Relaxed crystal structures

Ca4ZrTi3Si4O20 (P-1), relaxed in r2SCAN:
{"group": "P-1", "cell": {"a": 5.425, "b": 5.526, "c": 13.159, "alpha": 92.05, "beta": 92.8, "gamma": 106.16}, "sites": [["Ca", "2i", 0.0343, 0.6913, 0.372], ["Ca", "2i", 0.4828, 0.811, 0.1501], ["Zr", "1a", 0, 0, 0], ["Ti", "1h", 0.5, 0.5, 0.5], ["Ti", "2i", 0.2501, 0.2476, 0.2541], ["Si", "2i", 0.1946, 0.5588, 0.8676], ["Si", "2i", 0.3065, 0.9455, 0.62], ["O", "2i", 0.0901, 0.5037, 0.1937], ["O", "2i", 0.0954, 0.9541, 0.7047], ["O", "2i", 0.2185, 0.059, 0.1334], ["O", "2i", 0.2135, 0.3379, 0.9433], ["O", "2i", 0.2453, 0.6764, 0.5542], ["O", "2i", 0.2576, 0.8277, 0.932], ["O", "2i", 0.2901, 0.1719, 0.5461], ["O", "2i", 0.3023, 0.4417, 0.3771], ["O", "2i", 0.4003, 0.5462, 0.7816], ["O", "2i", 0.4125, 0.9919, 0.3172]]}
